Relaxed structures: Immm Rb2PtS2(011) on Fm-3m Ar(111)

2 cells of Rb2PtS2(011) on 4 of Ar(111), with [100] along [10-1]; the film is strained by +4.0% and +0.5% in the plane and −1.6% along its normal. The learned potential PET-MAD placed the film on the substrate, for up to three pairs of terminations. DFT then relaxed up to 6 Å on each side of the interface, with the rest of the substrate held and the rest of the film rigid, and the same atoms of each slab alone.

The interface (28 Ar, 8 Pt, 16 Rb and 16 S atoms), relaxed in r2SCAN+rVV10:
68
Lattice="3.6603 0 0 0 12.6797 0 0 0 56" pbc="T T F"
Ar 1.796 3.157 6.959
Ar 3.626 6.327 6.959
Ar 1.796 9.497 6.959
Ar 3.626 12.666 6.959
Ar 1.788 1.038 10.048
Ar 3.618 4.208 10.048
Ar 1.788 7.378 10.048
Ar 3.618 10.548 10.048
Ar 0 2.113 13.188
Ar 1.83 5.283 13.188
Ar 0 8.453 13.188
Ar 1.83 11.623 13.188
Ar 0 0 16.176
Ar 1.83 3.17 16.176
Ar 0 6.34 16.176
Ar 1.83 9.51 16.176
Ar 1.83 1.057 19.165
Ar 0 4.227 19.165
Ar 1.83 7.396 19.165
Ar 0 10.566 19.165
Ar 1.967 5.155 22.237
Ar 1.93 11.493 22.238
Ar 0.096 1.995 22.281
Ar 0.142 8.335 22.277
Ar 0.224 6.138 25.272
Ar 0.146 12.475 25.267
Ar 1.89 2.969 25.446
Ar 2.146 9.319 25.433
Rb 2.991 1.263 28.474
Rb 1.156 7.601 28.474
S 2.988 4.77 28.898
S 1.158 11.109 28.897
Pt 1.158 3.839 30.11
Pt 2.988 10.177 30.108
S 2.988 2.884 31.313
S 1.157 9.222 31.311
Rb 2.989 6.299 31.909
Rb 1.159 12.638 31.908
Rb 1.156 3.105 34.105
Rb 2.986 9.444 34.105
S 2.99 0.221 34.644
S 1.16 6.561 34.644
Pt 2.991 5.643 35.862
Pt 1.16 11.983 35.862
S 1.161 4.724 37.075
S 2.991 11.064 37.075
Rb 2.99 1.831 37.616
Rb 1.16 8.171 37.616
Rb 2.986 4.945 39.843
Rb 1.156 11.285 39.843
S 1.16 2.062 40.382
S 2.99 8.401 40.382
Pt 2.991 1.143 41.599
Pt 1.16 7.483 41.599
S 1.161 0.224 42.813
S 2.991 6.564 42.813
Rb 1.16 3.671 43.354
Rb 2.99 10.011 43.354
Rb 2.987 0.463 45.532
Rb 1.157 6.803 45.532
S 2.99 3.911 46.147
S 1.16 10.251 46.147
Pt 1.158 2.938 47.331
Pt 2.988 9.278 47.331
S 2.991 1.992 48.526
S 1.161 8.332 48.526
Rb 2.994 5.525 49
Rb 1.164 11.865 49

The strained slab of Immm Rb2PtS2(011) alone (8 Pt, 16 Rb and 16 S atoms), relaxed in r2SCAN+rVV10:
40
Lattice="3.6603 0 0 0 12.6797 0 0 0 33.6" pbc="T T F"
Rb 2.992 1.262 6.556
Rb 1.155 7.602 6.556
S 2.985 4.781 6.984
S 1.16 11.122 6.985
Pt 1.155 3.845 8.191
Pt 2.989 10.185 8.191
S 2.985 2.885 9.389
S 1.159 9.225 9.388
Rb 2.989 6.308 9.988
Rb 1.156 12.648 9.988
Rb 1.154 3.114 12.177
Rb 2.984 9.453 12.177
S 2.989 0.23 12.716
S 1.159 6.57 12.716
Pt 2.989 5.652 13.933
Pt 1.159 11.992 13.933
S 1.159 4.733 15.147
S 2.989 11.072 15.147
Rb 2.988 1.84 15.688
Rb 1.158 8.18 15.688
Rb 2.984 4.954 17.914
Rb 1.154 11.293 17.914
S 1.159 2.07 18.453
S 2.989 8.41 18.453
Pt 2.989 1.152 19.671
Pt 1.159 7.492 19.671
S 1.159 0.233 20.885
S 2.989 6.573 20.885
Rb 1.158 3.68 21.425
Rb 2.988 10.02 21.425
Rb 2.986 0.472 23.603
Rb 1.155 6.812 23.603
S 2.989 3.92 24.219
S 1.159 10.26 24.219
Pt 1.157 2.947 25.402
Pt 2.987 9.287 25.402
S 2.99 2.001 26.598
S 1.159 8.341 26.598
Rb 2.992 5.534 27.071
Rb 1.162 11.874 27.071
